Relaxed surfaces of LiAsSe2 (R-3m)

Miller indices refer to the conventional cell with roughly a = 3.8 Å, c = 18.9 Å. A slab's termination, or an adsorbate's site, needn't be the most stable one. Unless it was free, the lattice is the bulk crystal's, which may come from another functional.

A (10-14) slab (6 As, 6 Li and 12 Se atoms), relaxed in r2SCAN+rVV10 with the first 8 atoms held:
24
Lattice="3.825 0 0 0 7.762 0 0 0 27.7287" pbc="T T F"
Se 0 0.091 12.478
As 1.913 1.996 12.502
Se 0 3.901 12.527
Li 1.913 5.877 12.502
Li 0 0 15.226
Se 1.913 1.976 15.202
As 0 3.881 15.226
Se 1.913 5.786 15.251
Se 0 4.169 6.959
Se 0 0.312 7.062
Li 1.913 2.089 7.122
As 1.913 5.91 7.127
As 0 0.322 9.555
Li 0 4.124 9.61
Se 1.913 6.044 9.551
Se 1.913 2.129 9.78
Se 0 3.748 17.949
Li 1.913 1.753 18.119
As 1.913 5.555 18.174
Se 0 7.596 18.178
Li 0 3.788 20.607
As 0 7.729 20.601
Se 1.913 5.565 20.667
Se 1.913 1.709 20.77

A (21-34) slab (9 As, 9 Li and 18 Se atoms), relaxed in r2SCAN+rVV10 with the first 12 atoms held:
36
Lattice="6.7541 0 0 2.1662 9.8855 0 0 0 23.772" pbc="T T F"
Li 0 0 10.675
Se 5.567 2.48 10.686
As 4.46 4.943 10.675
Se 3.354 7.405 10.664
Se 2.271 0.982 11.875
Li 1.083 3.463 11.886
Se 6.65 5.943 11.897
As 5.543 8.405 11.886
As 4.46 1.983 13.097
Se 3.354 4.445 13.086
Li 2.166 6.925 13.097
Se 7.733 9.406 13.108
Se 4.47 1.866 7.069
Se 2.098 7.082 7.06
As 3.55 4.185 7.247
Li 7.912 9.386 7.295
Se 5.47 5.269 8.177
As 3.931 7.953 8.237
Se 1.184 0.458 8.337
Li 6.563 2.872 8.286
As 3.46 1.278 9.344
Se 2.21 3.932 9.255
Li 7.854 6.362 9.358
Se 6.721 8.958 9.561
Se 4.365 7.853 14.211
Li 1.066 0.563 14.414
As 5.461 5.648 14.428
Se 6.71 2.993 14.517
Se 7.736 6.468 15.435
Li 2.358 4.053 15.486
As 7.156 8.858 15.535
Se 3.45 1.657 15.595
As 5.37 2.741 16.525
Li 3.175 7.425 16.477
Se 4.451 5.059 16.703
Se 2.234 9.729 16.712

A (10-11) slab (10 As, 10 Li and 20 Se atoms), relaxed in r2SCAN+rVV10 with the first 18 atoms held:
40
Lattice="6.7541 0 0 2.1662 7.3369 0 0 0 30.3804" pbc="T T F"
Li 1.083 1.674 11.926
Li 2.166 5.343 11.926
Se 3.354 2.998 12.735
Se 4.437 6.667 12.735
As 4.46 0.677 13.558
As 5.543 4.346 13.558
Se 6.65 2.025 14.381
Se 7.733 5.693 14.381
Li 2.166 3.349 15.19
Li 3.249 7.017 15.19
Se 3.354 1.004 15.999
Se 4.437 4.672 15.999
As 5.543 2.352 16.822
As 6.626 6.02 16.822
Se 6.65 0.031 17.646
Se 7.733 3.699 17.646
Li 2.166 1.355 18.454
Li 3.249 5.023 18.454
As 4.772 4.596 7.26
Se 5.385 2.317 7.768
Se 6.704 5.843 7.911
Li 0.104 0.089 8.684
Li 7.608 3.522 8.75
Se 3.346 5.078 9.183
Se 2.175 1.412 9.547
As 4.254 2.467 10.127
As 5.621 6.236 10.292
Se 5.506 0.39 10.946
Se 6.718 4.16 11.18
Se 4.368 2.538 19.2
Se 5.58 6.307 19.434
As 5.466 0.461 20.089
As 6.832 4.231 20.254
Se 2.158 5.286 20.834
Se 0.986 1.62 21.198
Li 3.479 3.175 21.63
Li 4.228 6.608 21.696
Se 4.382 0.854 22.47
Se 5.701 4.38 22.612
As 6.314 2.101 23.12

A (10-17) slab (14 As, 14 Li and 28 Se atoms), relaxed in r2SCAN+rVV10 with the first 26 atoms held:
56
Lattice="7.65 0 0 -1.9125 10.0241 0 0 0 28.8249" pbc="T T F"
Li 0 5.108 11.249
Li 3.825 5.108 11.249
Se 1.913 3.214 11.809
Se 5.738 3.214 11.809
As 0 1.373 12.303
As 3.825 1.373 12.303
Se 0 9.557 12.797
Se 3.825 9.557 12.797
Li 1.913 7.663 13.358
Li 5.738 7.663 13.358
Se 0 5.768 13.918
Se 3.825 5.768 13.918
As 1.913 3.928 14.412
As 5.738 3.928 14.412
Se 0 2.087 14.907
Se 3.825 2.087 14.907
Li 1.913 0.193 15.467
Li 5.738 0.193 15.467
Se 1.913 8.322 16.027
Se 5.738 8.322 16.027
As 0 6.482 16.522
As 3.825 6.482 16.522
Se 1.913 4.642 17.016
Se 5.738 4.642 17.016
Li 0 2.747 17.576
Li 3.825 2.747 17.576
Li -1.869 9.873 7.331
Se 3.87 8.325 7.54
Se -0.012 8.273 7.557
As 5.714 6.729 8.039
As 1.882 5.874 8.314
Se 0.069 4.354 8.551
Se 3.778 4.452 8.663
Li 1.958 2.787 9.236
Li 5.729 2.745 9.299
Se -0.113 0.83 9.648
Se 3.81 0.715 9.651
As 0.114 8.862 10.025
As 3.865 9.057 9.996
Se 5.722 7.042 10.47
Se 1.832 7.027 10.569
Se 5.818 0.829 18.256
Se 1.928 0.814 18.355
As 1.873 8.823 18.829
As 5.624 9.017 18.8
Se 0.113 7.025 19.177
Se 3.84 7.141 19.174
Li 1.921 5.11 19.526
Li 5.692 5.068 19.589
Se 3.872 3.404 20.162
Se -0.069 3.501 20.274
As 5.768 1.981 20.511
As 1.936 1.127 20.786
Se 1.868 9.555 21.285
Se 5.75 9.606 21.268
Li -0.043 8.007 21.494
